Relaxed structures: Pnma PrScO3(101) on P-4m2 Si3Ge(110) [diamond structure (100)]

1 cell of PrScO3(101) on 2 of Si3Ge(110), with [10-1] along [1-1-1]; the film is strained by −3.4% and −4.0% in the plane and +3.6% along its normal. The learned potential PET-MAD placed the film on the substrate, for up to three pairs of terminations. DFT then relaxed up to 6 Å on each side of the interface, with the rest of the substrate held and the rest of the film rigid, and the same atoms of each slab alone.

The interface (18 Ge, 8 H, 60 O, 20 Pr, 20 Sc and 54 Si atoms), relaxed in r2SCAN+rVV10:
180
Lattice="5.4703 5.496 0 -5.4703 5.496 0 0 0 60.48" pbc="T T F"
H -0.571 2.248 7.184
H -2.29 6.045 7.189
H 3.181 6.045 7.189
H -0.571 7.744 7.184
Si -1.432 6.9 8.057
Si 4.038 6.9 8.057
H -4.695 4.767 8.436
H 0.775 4.768 8.436
H -3.507 3.562 8.57
H 1.963 3.562 8.57
Ge -0.071 0.074 9.418
Ge -0.071 5.57 9.418
Si -2.695 2.713 9.476
Si -2.695 8.209 9.476
Si 1.348 1.402 10.79
Si -1.345 4.102 10.79
Si 1.348 6.898 10.79
Si -1.345 9.598 10.79
Si 0.007 2.755 12.17
Ge -2.741 5.493 12.154
Ge 2.729 5.493 12.154
Si 0.007 8.251 12.17
Si -1.372 1.408 13.525
Si 1.374 4.09 13.535
Si -1.372 6.904 13.525
Si 1.374 9.586 13.535
Ge 0 0 14.899
Si -2.735 2.748 14.899
Si 2.735 2.748 14.899
Ge 0 5.496 14.899
Si 1.368 1.401 16.266
Si -1.368 4.095 16.266
Si 1.368 6.897 16.266
Si -1.368 9.591 16.266
Si 0 2.748 17.634
Ge -2.735 5.496 17.634
Ge 2.735 5.496 17.634
Si 0 8.244 17.634
Si -1.368 1.401 19.001
Si 1.368 4.095 19.001
Si -1.368 6.897 19.001
Si 1.368 9.591 19.001
Ge 0 0 20.369
Si -2.735 2.748 20.369
Si 2.735 2.748 20.369
Ge 0 5.496 20.369
Si 1.368 1.401 21.736
Si -1.368 4.095 21.736
Si 1.368 6.897 21.736
Si -1.368 9.591 21.736
Si 0 2.748 23.104
Ge -2.735 5.496 23.104
Ge 2.735 5.496 23.104
Si 0 8.244 23.104
Si -1.368 1.401 24.472
Si 1.368 4.095 24.472
Si -1.368 6.897 24.472
Si 1.368 9.591 24.472
Ge 0 0 25.839
Si -2.735 2.748 25.839
Si 2.735 2.748 25.839
Ge 0 5.496 25.839
Si 1.343 1.407 27.221
Si -1.356 4.078 27.2
Si 1.391 6.895 27.232
Si -1.376 9.607 27.214
Ge -2.745 5.46 28.526
Si -0.04 2.737 28.623
Ge 2.774 5.517 28.646
Si -0.005 8.255 28.554
Si -1.335 6.836 29.866
Si 1.282 9.678 29.936
Si 1.44 4.017 29.952
Si -1.416 1.46 30.134
Ge 0.089 5.495 31.237
Si -2.789 7.974 31.304
Si 2.413 8.292 31.434
Ge -5.14 5.809 31.465
Si -1.11 9.461 32.129
Si -1.251 3.959 32.481
O -0.314 2.703 32.946
O 3.944 4.116 33.84
Pr -0.78 6.994 33.863
Pr 1.536 3.684 33.956
O -1.493 4.663 34.018
Pr 3.832 6.59 34.037
Pr -3.912 4.611 34.241
O 1.513 6.056 34.327
O -3.102 6.933 34.443
O 0.355 8.407 35.453
O -0.064 0.303 35.664
O -2.216 2.417 35.847
O 0.57 3.144 36.021
Sc 1.509 6.871 36.227
Sc -1.211 4.163 36.261
Sc -3.805 6.905 36.337
Sc -1.068 9.583 36.329
O -3.03 5.019 36.532
O 2.825 5.325 36.729
O -0.115 5.795 36.781
O -2.268 8.092 36.925
Pr -1.268 1.315 38.06
Pr 1.454 4.023 38.163
O -1.135 3.668 38.342
O 1.63 7.461 38.344
O -0.525 9.715 38.326
O 1.076 1.422 38.392
Pr -0.894 7.133 38.555
Pr -3.663 4.332 38.668
O -2.223 5.811 39.875
O 2.744 3.178 40.016
O 0.648 5.298 40.032
O 3.463 6.031 40.178
Sc -1.041 4.248 40.447
Sc -3.777 6.997 40.447
Sc 1.694 6.997 40.445
Sc -1.04 9.745 40.447
O -0.077 7.961 40.718
O -2.735 3.205 40.859
O -4.832 5.327 40.885
O 0.14 2.686 41.021
Pr 1.609 4.153 42.279
Pr -1.168 1.356 42.392
O 3.949 4.276 42.539
O -1.029 4.831 42.533
O 1.772 6.508 42.542
O -3.201 7.067 42.538
Pr -3.554 4.488 42.683
Pr -0.857 7.188 42.794
O 0.606 8.653 44.056
O 0.103 0.524 44.197
O -1.993 2.644 44.212
O 0.821 3.378 44.358
Sc -0.947 4.344 44.625
Sc -3.682 7.092 44.627
Sc 1.788 7.091 44.627
Sc -0.948 9.84 44.628
O -2.718 5.307 44.898
O 0.094 6.048 45.039
O -2.003 8.169 45.066
O 2.969 5.528 45.202
Pr -1.032 1.5 46.459
Pr 1.662 4.199 46.572
O 1.307 1.622 46.719
O -0.869 3.854 46.722
O 1.8 7.674 46.713
O -0.371 9.909 46.719
Pr -0.725 7.33 46.863
Pr -3.498 4.535 46.974
O -2.035 6 48.236
O 2.937 3.345 48.408
O 0.808 5.493 48.423
O 3.664 6.229 48.537
Sc -0.87 4.393 48.775
Sc -3.634 7.162 48.784
Sc 1.905 7.167 48.806
Sc -0.876 9.96 48.811
O 0.116 8.166 49.07
O -2.579 3.397 49.196
O -4.632 5.458 49.218
O 0.305 2.852 49.295
Pr 1.73 4.296 50.758
O -0.887 4.893 50.841
O -3.136 7.151 50.843
Pr -0.895 1.638 50.886
O 4.131 4.515 50.919
O 1.963 6.71 50.915
Pr -0.838 7.2 50.938
Pr -3.461 4.557 51.081
O 0.502 3.046 52.2
O 0.511 8.553 52.477
O 0.241 0.466 52.735
O -2.072 2.806 52.724
Sc -0.786 4.432 52.932
Sc -3.593 7.241 52.935
Sc 1.802 7.165 52.876
Sc -0.878 9.844 52.879
O -2.332 5.694 52.975
O 3.046 3.291 53.288
O 0.784 5.585 53.258

The slab of P-4m2 Si3Ge(110) [diamond structure (100)] alone (18 Ge, 8 H and 54 Si atoms), relaxed in r2SCAN+rVV10:
80
Lattice="5.4703 5.496 0 -5.4703 5.496 0 0 0 38.4" pbc="T T F"
H -0.571 2.248 6.806
H -2.29 6.045 6.812
H 3.181 6.045 6.812
H -0.571 7.744 6.806
Si -1.432 6.9 7.679
Si 4.038 6.9 7.679
H -4.695 4.767 8.058
H 0.775 4.768 8.058
H -3.507 3.562 8.192
H 1.963 3.562 8.192
Ge -0.071 0.074 9.04
Ge -0.071 5.57 9.04
Si -2.695 2.713 9.098
Si -2.695 8.209 9.098
Si 1.348 1.402 10.413
Si -1.345 4.102 10.413
Si 1.348 6.898 10.413
Si -1.345 9.598 10.413
Si 0.007 2.755 11.793
Ge -2.741 5.493 11.777
Ge 2.729 5.493 11.777
Si 0.007 8.251 11.793
Si -1.372 1.408 13.147
Si -1.372 6.904 13.147
Si 1.374 4.09 13.157
Si 1.374 9.586 13.157
Ge 0 0 14.521
Si -2.735 2.748 14.521
Si 2.735 2.748 14.521
Ge 0 5.496 14.521
Si 1.368 1.401 15.888
Si -1.368 4.095 15.888
Si 1.368 6.897 15.888
Si -1.368 9.591 15.888
Si 0 2.748 17.256
Ge -2.735 5.496 17.256
Ge 2.735 5.496 17.256
Si 0 8.244 17.256
Si -1.368 1.401 18.623
Si 1.368 4.095 18.623
Si -1.368 6.897 18.623
Si 1.368 9.591 18.623
Ge 0 0 19.991
Si -2.735 2.748 19.991
Si 2.735 2.748 19.991
Ge 0 5.496 19.991
Si 1.368 1.401 21.359
Si -1.368 4.095 21.359
Si 1.368 6.897 21.359
Si -1.368 9.591 21.359
Si 0 2.748 22.726
Ge -2.735 5.496 22.726
Ge 2.735 5.496 22.726
Si 0 8.244 22.726
Si -1.368 1.401 24.094
Si 1.368 4.095 24.094
Si -1.368 6.897 24.094
Si 1.368 9.591 24.094
Ge 0 0 25.461
Si -2.735 2.748 25.461
Si 2.735 2.748 25.461
Ge 0 5.496 25.461
Si -1.354 4.075 26.811
Si -4.08 6.886 26.847
Si -1.38 9.595 26.833
Si 1.319 6.949 26.854
Si 0.007 2.737 28.199
Ge -2.681 5.468 28.206
Ge 2.699 5.505 28.156
Si -0.05 8.295 28.282
Si -4.06 4.109 29.646
Si 1.28 4.203 29.578
Si 4.016 6.918 29.554
Si -1.323 6.83 29.665
Si 0.383 0.489 30.659
Si 2.263 2.371 30.65
Si 2.634 8.118 31.058
Ge 0.31 5.806 31.191
Si -0.791 3.672 31.515
Ge 0.757 2.003 32.455

The strained slab of Pnma PrScO3(101) alone (60 O, 20 Pr and 20 Sc atoms), relaxed in r2SCAN+rVV10:
100
Lattice="5.4703 5.496 0 -5.4703 5.496 0 0 0 33.6" pbc="T T F"
O -0.366 2.209 6.546
Pr 1.036 3.607 7.57
Pr 3.818 6.4 7.75
O 3.651 3.917 7.879
O 1.347 6.231 7.88
O -1.329 4.635 8.054
O -3.413 6.72 8.051
Pr -3.675 4.37 8.205
Pr -1.088 6.964 8.238
O 0.388 8.448 9.449
O -0.167 0.263 9.517
O -2.282 2.394 9.519
O 0.581 3.143 9.783
Sc 1.507 6.812 9.949
Sc -1.244 9.572 9.944
Sc -3.961 6.852 10.049
Sc -1.199 4.081 10.051
O -3.031 5.014 10.325
O -0.194 5.816 10.446
O -2.233 7.868 10.444
O 2.708 5.285 10.567
Pr 4.132 6.715 11.858
Pr 1.393 3.958 11.973
O 1.024 1.39 12.123
O -1.162 3.589 12.123
O 1.564 7.391 12.109
O -0.666 9.632 12.114
Pr -0.979 7.08 12.271
Pr -3.785 4.252 12.397
O -2.315 5.732 13.631
O 2.652 3.099 13.772
O 0.556 5.219 13.787
O 3.371 5.952 13.933
Sc -1.133 4.169 14.202
Sc -3.869 6.918 14.203
Sc 1.602 6.918 14.2
Sc -1.132 9.666 14.202
O -0.169 7.882 14.473
O -2.827 3.126 14.614
O -4.924 5.248 14.641
O 0.048 2.607 14.777
Pr 1.517 4.074 16.035
Pr -1.26 1.277 16.147
O 3.857 4.197 16.294
O -1.121 4.752 16.288
O 1.68 6.429 16.297
O -3.293 6.988 16.294
Pr -3.646 4.409 16.439
Pr -0.949 7.109 16.549
O 0.514 8.574 17.811
O 0.011 0.445 17.952
O -2.085 2.565 17.968
O 0.729 3.299 18.114
Sc -1.039 4.265 18.381
Sc -3.774 7.013 18.383
Sc 1.696 7.012 18.383
Sc -1.04 9.761 18.383
O -2.81 5.228 18.654
O 0.002 5.969 18.795
O -2.095 8.09 18.821
O 2.877 5.449 18.957
Pr -1.124 1.42 20.215
Pr 1.57 4.12 20.328
O 1.215 1.543 20.475
O -0.961 3.775 20.478
O 1.708 7.595 20.468
O -0.463 9.83 20.474
Pr -0.817 7.251 20.619
Pr -3.59 4.456 20.729
O -2.127 5.921 21.992
O 2.845 3.265 22.163
O 0.716 5.414 22.178
O 3.572 6.15 22.293
Sc -0.962 4.314 22.531
Sc -3.726 7.083 22.539
Sc 1.813 7.088 22.561
Sc -0.968 9.881 22.567
O 0.024 8.086 22.825
O -2.671 3.318 22.951
O -4.724 5.378 22.974
O 0.213 2.773 23.05
Pr 1.638 4.217 24.513
Pr -0.988 1.558 24.642
O -0.979 4.814 24.596
O -3.228 7.072 24.599
O 4.039 4.436 24.674
O 1.871 6.63 24.671
Pr -0.93 7.121 24.694
Pr -3.553 4.478 24.836
O 0.41 2.967 25.956
O 0.419 8.474 26.233
O 0.149 0.387 26.49
O -2.164 2.727 26.48
Sc 1.71 7.086 26.631
Sc -0.97 9.765 26.634
Sc -0.878 4.353 26.688
O -2.424 5.615 26.731
Sc -3.685 7.162 26.69
O 2.954 3.212 27.044
O 0.692 5.506 27.013

The interface (18 Ge, 8 H, 60 O, 20 Pr, 20 Sc and 54 Si atoms), relaxed in r2SCAN+rVV10:
180
Lattice="5.4703 5.496 0 -5.4703 5.496 0 0 0 60.48" pbc="T T F"
H -0.571 2.248 6.675
H -2.29 6.045 6.681
H 3.181 6.045 6.681
H -0.571 7.744 6.675
Si -1.432 6.9 7.548
Si 4.038 6.9 7.548
H -4.695 4.767 7.927
H 0.775 4.768 7.927
H -3.507 3.562 8.061
H 1.963 3.562 8.061
Ge -0.071 0.074 8.91
Ge -0.071 5.57 8.91
Si -2.695 2.713 8.968
Si -2.695 8.209 8.968
Si 1.348 1.402 10.282
Si -1.345 4.102 10.282
Si 1.348 6.898 10.282
Si -1.345 9.598 10.282
Ge -2.741 5.493 11.646
Ge 2.729 5.493 11.646
Si 0.007 2.755 11.662
Si 0.007 8.251 11.662
Si -1.372 1.408 13.017
Si 1.374 4.09 13.027
Si -1.372 6.904 13.017
Si 1.374 9.586 13.027
Ge 0 0 14.39
Si -2.735 2.748 14.39
Si 2.735 2.748 14.39
Ge 0 5.496 14.39
Si 1.368 1.401 15.758
Si -1.368 4.095 15.758
Si 1.368 6.897 15.758
Si -1.368 9.591 15.758
Si 0 2.748 17.125
Ge -2.735 5.496 17.125
Ge 2.735 5.496 17.125
Si 0 8.244 17.125
Si -1.368 1.401 18.493
Si 1.368 4.095 18.493
Si -1.368 6.897 18.493
Si 1.368 9.591 18.493
Ge 0 0 19.86
Si -2.735 2.748 19.86
Si 2.735 2.748 19.86
Ge 0 5.496 19.86
Si 1.368 1.401 21.228
Si -1.368 4.095 21.228
Si 1.368 6.897 21.228
Si -1.368 9.591 21.228
Si 0 2.748 22.596
Ge -2.735 5.496 22.596
Ge 2.735 5.496 22.596
Si 0 8.244 22.596
Si -1.368 1.401 23.963
Si 1.368 4.095 23.963
Si -1.368 6.897 23.963
Si 1.368 9.591 23.963
Ge 0 0 25.331
Si -2.735 2.748 25.331
Si 2.735 2.748 25.331
Ge 0 5.496 25.331
Si -1.38 4.093 26.643
Si 1.349 1.416 26.707
Si -1.353 9.563 26.713
Si 1.397 6.913 26.779
Si -0.034 2.81 28.034
Ge -2.738 5.455 28.004
Ge 2.791 5.451 28.125
Si 0.012 8.293 28.181
Si -1.288 1.412 29.443
Si -1.373 6.803 29.393
Si 1.247 4.162 29.479
Si -4.072 4.244 29.592
Si 2.362 2.389 30.541
Si 2.355 7.678 30.7
Ge 0.475 0.624 31.045
Ge -0.164 5.467 31.005
Si -2.434 4.166 31.578
Si -1.882 8.421 32.469
O -0.384 8.934 32.932
O 2.684 4.086 33.277
O -2.222 7.111 33.437
Sc 1.469 7.887 33.403
Sc 4.352 5.44 33.539
Sc -1.136 5.336 33.643
Sc 1.268 2.402 33.698
O 3.016 6.823 34.079
O -0.077 3.743 34.187
O 0.303 6.536 34.295
O 0.267 0.953 34.431
Pr 1.713 5.084 35.491
Pr -1.121 7.94 35.602
O 1.47 8.6 35.616
O 1.974 2.585 35.718
O 4.191 4.764 35.686
O -1.794 5.278 35.69
Pr -1.45 2.66 35.798
Pr -4.107 5.397 36.131
O -0.161 1.437 37.328
O 0.433 4.314 37.396
O 2.479 6.373 37.355
O -0.32 7.086 37.589
Sc 1.417 2.607 37.786
Sc -1.274 5.297 37.781
Sc 4.157 5.344 37.797
Sc 1.451 8.051 37.785
O -2.266 3.54 38.027
O -2.975 6.399 38.204
O 0.388 9.766 38.178
O 3.012 3.755 38.341
Pr 1.524 5.221 39.616
Pr -1.169 7.92 39.728
O 0.864 2.639 39.875
O -0.815 5.344 39.875
O 4.163 5.899 39.869
O 1.361 7.576 39.879
Pr -4.254 5.556 40.02
Pr -1.48 2.76 40.13
O -2.943 4.226 41.392
O -2.44 7.088 41.533
O -0.344 9.209 41.549
O 2.312 4.446 41.695
Sc 1.345 2.664 41.964
Sc -1.389 5.412 41.964
Sc 4.08 5.412 41.962
Sc 1.345 8.159 41.964
O 0.381 0.879 42.235
O -0.334 3.742 42.402
O 3.039 7.116 42.376
O 0.164 6.597 42.538
Pr -1.305 8.064 43.796
Pr 1.472 5.267 43.909
O 1.334 8.742 44.05
O 1.826 2.69 44.056
O 4.002 4.922 44.059
O -1.966 5.482 44.055
Pr -1.612 2.903 44.2
Pr -4.309 5.603 44.31
O -0.302 1.572 45.573
O 0.201 4.435 45.714
O 2.298 6.555 45.729
O -0.517 7.288 45.875
Sc 1.252 2.759 46.145
Sc -1.485 5.507 46.144
Sc 3.986 5.505 46.144
Sc 1.251 8.254 46.142
O -2.448 3.722 46.415
O -3.164 6.584 46.583
O 0.21 9.959 46.556
O 2.806 3.943 46.719
Pr 1.327 5.434 48.005
Pr -1.35 8.109 48.109
O 0.699 2.784 48.237
O -1.02 5.526 48.245
O 3.971 6.061 48.234
O 1.227 7.788 48.247
Pr -4.384 5.672 48.375
Pr -1.663 2.935 48.468
O -3.08 4.358 49.805
O -2.571 7.279 49.928
O -0.516 9.349 49.919
O 2.11 4.638 50.056
Sc 1.179 2.804 50.315
Sc 3.94 5.574 50.312
Sc -1.573 5.578 50.427
Sc 1.176 8.339 50.42
O 0.247 1.02 50.605
O -0.473 3.916 50.869
O 0.054 6.707 50.92
O 2.84 7.239 50.857
Pr 1.449 5.301 52.192
Pr -1.431 8.2 52.192
O 1.74 2.963 52.327
O 3.786 5.008 52.322
O -2.142 5.725 52.489
O 1.03 8.912 52.485
Pr -1.954 3.226 52.648
Pr -4.744 6.022 52.813
O -0.673 1.907 53.794

The strained slab of Pnma PrScO3(101) alone (60 O, 20 Pr and 20 Sc atoms), relaxed in r2SCAN+rVV10:
100
Lattice="5.4703 5.496 0 -5.4703 5.496 0 0 0 33.6" pbc="T T F"
O -2.809 6.377 6.517
O 0.411 9.597 6.561
Sc 1.503 2.424 6.918
O 2.776 3.97 6.879
Sc 4.315 5.247 6.92
Sc -1.274 5.353 7.017
Sc 1.399 8.023 7.021
O -0.097 3.776 7.188
O 2.968 6.845 7.191
O 0.1 6.651 7.473
O 0.095 1.168 7.616
Pr 1.644 5.104 8.717
O 1.952 2.498 8.995
Pr -1.308 2.576 8.972
O 4.233 4.795 8.996
O -1.77 5.167 8.952
Pr -1.224 7.992 8.977
O 1.579 8.516 8.957
Pr -4.157 5.42 9.12
O -0.094 1.353 10.544
O 0.458 4.232 10.61
O 2.501 6.285 10.627
O -0.263 7.006 10.811
Sc -1.264 5.213 11.036
Sc 1.524 8.013 11.043
Sc 1.443 2.529 11.059
Sc 4.209 5.303 11.067
O -2.171 3.434 11.31
O -2.927 6.337 11.436
O 0.432 9.703 11.413
O 3.083 3.659 11.537
Pr 1.581 5.15 12.861
Pr -1.113 7.849 12.974
O 0.92 2.568 13.12
O -0.759 5.272 13.12
O 4.219 5.828 13.114
O 1.418 7.505 13.124
Pr -4.197 5.485 13.265
Pr -1.423 2.689 13.375
O -2.886 4.154 14.637
O -2.383 7.017 14.778
O -0.287 9.137 14.794
O 2.369 4.375 14.94
Sc 1.401 2.593 15.209
Sc -1.332 5.341 15.21
Sc 4.137 5.341 15.207
Sc 1.402 8.088 15.209
O 0.437 0.808 15.48
O -0.278 3.67 15.647
O 3.095 7.045 15.621
O 0.221 6.525 15.783
Pr -1.248 7.992 17.041
Pr 1.528 5.196 17.154
O 1.883 2.619 17.301
O 4.059 4.851 17.304
O -1.909 5.41 17.3
O 1.39 8.671 17.295
Pr -1.556 2.831 17.445
Pr -4.252 5.532 17.555
O -0.245 1.501 18.818
O 0.258 4.364 18.959
O 2.354 6.484 18.974
O -0.461 7.217 19.12
Sc 1.309 2.687 19.39
Sc -1.428 5.435 19.389
Sc 4.043 5.434 19.389
Sc 1.308 8.183 19.387
O -2.392 3.651 19.66
O -3.107 6.513 19.828
O 0.266 9.887 19.801
O 2.862 3.872 19.964
Pr 1.383 5.363 21.25
Pr -1.293 8.037 21.354
O 0.755 2.712 21.482
O -0.964 5.455 21.49
O 4.027 5.989 21.479
O 1.283 7.716 21.492
Pr -4.327 5.601 21.62
Pr -1.606 2.864 21.713
O -3.024 4.287 23.05
O -2.514 7.208 23.174
O -0.459 9.277 23.164
O 2.167 4.567 23.301
Sc 1.236 2.732 23.56
Sc 3.996 5.502 23.557
Sc -1.516 5.507 23.672
Sc 1.233 8.268 23.665
O 0.304 0.948 23.851
O -0.416 3.845 24.114
O 2.897 7.168 24.102
O 0.111 6.636 24.165
Pr 1.506 5.23 25.437
Pr -1.375 8.128 25.437
O 1.797 2.892 25.572
O 3.843 4.937 25.567
O -2.085 5.654 25.734
O 1.086 8.841 25.73
Pr -1.897 3.154 25.893
Pr -4.688 5.951 26.058
O -0.617 1.836 27.04

The interface (18 Ge, 8 H, 60 O, 20 Pr, 20 Sc and 54 Si atoms), relaxed in r2SCAN+rVV10:
180
Lattice="5.4703 5.496 0 -5.4703 5.496 0 0 0 61.44" pbc="T T F"
H -0.571 2.248 6.967
H -2.29 6.045 6.973
H 3.181 6.045 6.973
H -0.571 7.744 6.967
Si -1.432 6.9 7.84
Si 4.038 6.9 7.84
H -4.695 4.767 8.219
H 0.775 4.768 8.219
H -3.507 3.562 8.353
H 1.963 3.562 8.353
Ge -0.071 0.074 9.202
Ge -0.071 5.57 9.202
Si -2.695 2.713 9.26
Si -2.695 8.209 9.26
Si 1.348 1.402 10.574
Si -1.345 4.102 10.574
Si 1.348 6.898 10.574
Si -1.345 9.598 10.574
Ge -2.741 5.493 11.938
Ge 2.729 5.493 11.938
Si 0.007 2.755 11.954
Si 0.007 8.251 11.954
Si -1.372 1.408 13.309
Si 1.374 4.09 13.319
Si -1.372 6.904 13.309
Si 1.374 9.586 13.319
Ge 0 0 14.682
Si -2.735 2.748 14.682
Si 2.735 2.748 14.682
Ge 0 5.496 14.682
Si 1.368 1.401 16.05
Si -1.368 4.095 16.05
Si 1.368 6.897 16.05
Si -1.368 9.591 16.05
Si 0 2.748 17.417
Ge -2.735 5.496 17.417
Ge 2.735 5.496 17.417
Si 0 8.244 17.417
Si -1.368 1.401 18.785
Si 1.368 4.095 18.785
Si -1.368 6.897 18.785
Si 1.368 9.591 18.785
Ge 0 0 20.152
Si -2.735 2.748 20.152
Si 2.735 2.748 20.152
Ge 0 5.496 20.152
Si 1.368 1.401 21.52
Si -1.368 4.095 21.52
Si 1.368 6.897 21.52
Si -1.368 9.591 21.52
Si 0 2.748 22.888
Ge -2.735 5.496 22.888
Ge 2.735 5.496 22.888
Si 0 8.244 22.888
Si -1.368 1.401 24.255
Si 1.368 4.095 24.255
Si -1.368 6.897 24.255
Si 1.368 9.591 24.255
Ge 0 0 25.623
Si -2.735 2.748 25.623
Si 2.735 2.748 25.623
Ge 0 5.496 25.623
Si 1.357 1.41 26.933
Si -1.403 4.124 27.003
Si 1.374 6.895 27.038
Si -1.33 9.557 27.034
Si -0.006 2.737 28.282
Ge 2.779 5.493 28.385
Ge -2.801 5.552 28.366
Si 0.023 8.214 28.493
Si 1.411 4.011 29.638
Si -1.252 1.362 29.727
Si -4.152 4.215 29.844
Si -1.52 6.951 29.857
Si -2.246 3.163 30.856
Ge -0.378 5.004 30.866
Si 2.288 2.574 31.304
Ge 0.19 0.339 31.421
Si 4.008 4.07 31.929
Si -0.459 3.19 32.431
O 1.285 6.826 33.335
O -0.789 8.924 33.274
Pr -1.015 6.48 33.617
Pr 1.569 9.002 33.674
O -2.423 5.021 34.648
O -2.731 7.811 34.993
O 0.344 4.722 35.074
Sc 1.627 6.242 35.245
Sc -1.236 9.069 35.443
Sc -1.14 3.568 35.511
O 3.249 5.22 35.453
Sc -3.867 6.325 35.531
O -0.111 7.365 35.689
O 2.616 8.013 35.697
O 0.536 10.106 35.694
O 0.048 2.015 36.026
Pr 1.51 3.544 37.212
Pr 4.152 6.184 37.367
O -1.205 4.106 37.48
O 1.564 5.864 37.535
O -3.322 6.253 37.476
O -1.616 9.02 37.528
Pr 1.744 9.221 37.619
Pr -0.929 6.5 37.716
O 0.468 7.947 39.054
O -0.035 10.799 39.138
O 3.311 7.439 39.166
O 0.675 2.659 39.302
Sc -1.093 3.625 39.569
Sc -3.827 6.373 39.571
Sc 1.642 6.372 39.571
Sc -1.094 9.121 39.571
O -2.864 4.589 39.842
O -0.051 5.329 39.983
O -2.149 7.451 40.009
O 2.823 4.81 40.145
Pr 4.292 6.277 41.403
Pr 1.516 3.48 41.516
O -1.015 3.135 41.666
O -4.309 6.399 41.663
O 1.654 6.955 41.657
O -0.517 9.191 41.662
Pr -0.871 6.612 41.807
Pr -3.644 3.816 41.917
O -2.181 5.281 43.18
O 0.69 4.768 43.336
O -2.684 8.144 43.321
O 3.505 5.502 43.482
Sc 1.736 6.467 43.749
Sc -0.999 3.718 43.751
Sc -3.735 6.468 43.752
Sc -0.998 9.216 43.751
O -0.035 7.431 44.022
O 2.778 8.172 44.163
O 0.681 10.293 44.19
O 0.182 2.156 44.326
Pr 1.651 3.623 45.583
Pr 4.345 6.322 45.696
O -0.987 4.301 45.837
O 1.814 5.978 45.846
O -3.159 6.537 45.842
O -1.48 9.242 45.843
Pr -3.512 3.958 45.987
Pr -0.815 6.658 46.098
O 0.648 8.124 47.36
O -1.951 2.115 47.517
O -5.326 5.49 47.501
O 0.863 2.848 47.663
Sc -0.905 3.814 47.929
Sc -3.64 6.562 47.931
Sc 1.83 6.561 47.932
Sc -0.906 9.31 47.932
O -2.676 4.777 48.203
O 0.136 5.518 48.343
O 2.986 4.977 48.41
O -1.961 7.64 48.37
Pr 4.406 6.405 49.831
Pr 1.776 3.747 49.928
O -0.785 3.323 50.049
O -4.13 6.677 50.047
O 1.953 7.043 49.964
O -0.422 9.451 49.965
Pr -0.749 6.717 50.163
Pr -3.588 3.859 50.272
O -2.094 5.361 51.562
O 3.55 5.54 51.843
O 0.817 4.917 51.868
O 0.304 7.777 51.914
O -2.538 8.287 51.853
Sc -0.868 3.808 51.995
Sc -3.641 6.597 51.994
Sc 1.846 6.682 52.27
Sc -0.78 9.329 52.261
O -2.282 2.642 52.611
O -4.793 5.173 52.616
O 0.446 2.41 53.044
Pr 1.96 3.945 53.918
Pr 4.415 6.401 53.977
O 2.106 6.113 54.215
O -1.346 9.581 54.209

The strained slab of Pnma PrScO3(101) alone (60 O, 20 Pr and 20 Sc atoms), relaxed in r2SCAN+rVV10:
100
Lattice="5.4703 5.496 0 -5.4703 5.496 0 0 0 34.56" pbc="T T F"
O 0.982 7.217 6.835
O -1.096 9.297 6.838
Pr -1.329 6.984 7.124
Pr 1.075 9.391 7.251
O -2.842 5.462 7.982
O 2.365 2.714 8.488
O -0.1 5.199 8.489
Sc 3.835 4.042 8.792
Sc 1.225 6.673 8.787
Sc 1.235 1.257 9.057
Sc -1.552 4.061 9.053
O 2.775 5.602 9.103
O -0.484 7.826 9.184
O 2.237 8.45 9.238
O 0.134 10.562 9.241
O -0.333 2.486 9.485
Pr 1.166 3.994 10.724
Pr 3.797 6.634 10.879
O -1.608 4.581 10.991
O -3.716 6.698 10.996
O 3.481 3.936 11.071
O 1.122 6.315 11.069
Pr -4.132 4.166 11.165
Pr -1.314 6.989 11.243
O 0.087 8.401 12.617
O 5.049 5.752 12.665
O 2.924 7.887 12.671
O 0.284 3.107 12.829
Sc 1.251 1.325 13.098
Sc -1.484 4.073 13.096
Sc 3.985 4.073 13.098
Sc 1.251 6.82 13.098
O -3.255 5.037 13.369
O -0.443 5.777 13.51
O -2.54 7.899 13.536
O 2.432 5.258 13.672
Pr 3.901 6.725 14.93
Pr 1.124 3.928 15.043
O 0.77 1.351 15.19
O -1.406 3.584 15.193
O 1.262 7.403 15.184
O -0.909 9.639 15.189
Pr -1.262 7.06 15.334
Pr -4.036 4.264 15.444
O -2.573 5.729 16.707
O 2.394 3.096 16.848
O 0.298 5.216 16.863
O 3.113 5.95 17.009
Sc 1.344 1.42 17.279
Sc -1.39 4.167 17.278
Sc 4.08 4.168 17.278
Sc 1.345 6.916 17.276
O -0.426 7.879 17.549
O -3.084 3.124 17.69
O -5.181 5.245 17.716
O -0.21 2.604 17.853
Pr 1.26 4.071 19.11
Pr 3.953 6.771 19.223
O 3.599 4.194 19.37
O -1.379 4.75 19.364
O 1.423 6.426 19.373
O -3.55 6.985 19.369
Pr -3.903 4.406 19.514
Pr -1.207 7.106 19.625
O 0.257 8.572 20.887
O -0.247 0.443 21.028
O -2.343 2.563 21.043
O 0.472 3.296 21.19
Sc 1.439 1.514 21.458
Sc -1.296 4.262 21.456
Sc 4.173 4.262 21.459
Sc 1.439 7.009 21.459
O -3.067 5.226 21.73
O 2.595 5.425 21.937
O -0.255 5.966 21.87
O -2.352 8.088 21.897
Pr 4.014 6.854 23.358
Pr 1.384 4.195 23.455
O 1.562 7.491 23.491
O -0.814 9.899 23.492
O 0.949 1.629 23.574
O -1.177 3.772 23.576
Pr -1.141 7.165 23.69
Pr -3.98 4.307 23.799
O -2.485 5.809 25.089
O 2.541 3.239 25.38
O 0.425 5.365 25.395
O 3.158 5.989 25.37
O -0.087 8.225 25.441
Sc 1.438 1.549 25.521
Sc -1.259 4.256 25.522
Sc 1.454 7.13 25.797
Sc -1.171 9.778 25.788
O -2.674 3.09 26.138
O -5.184 5.621 26.143
O 0.054 2.858 26.571
Pr 1.569 4.393 27.445
Pr 4.024 6.849 27.504
O 3.733 4.533 27.736
O 1.715 6.561 27.742
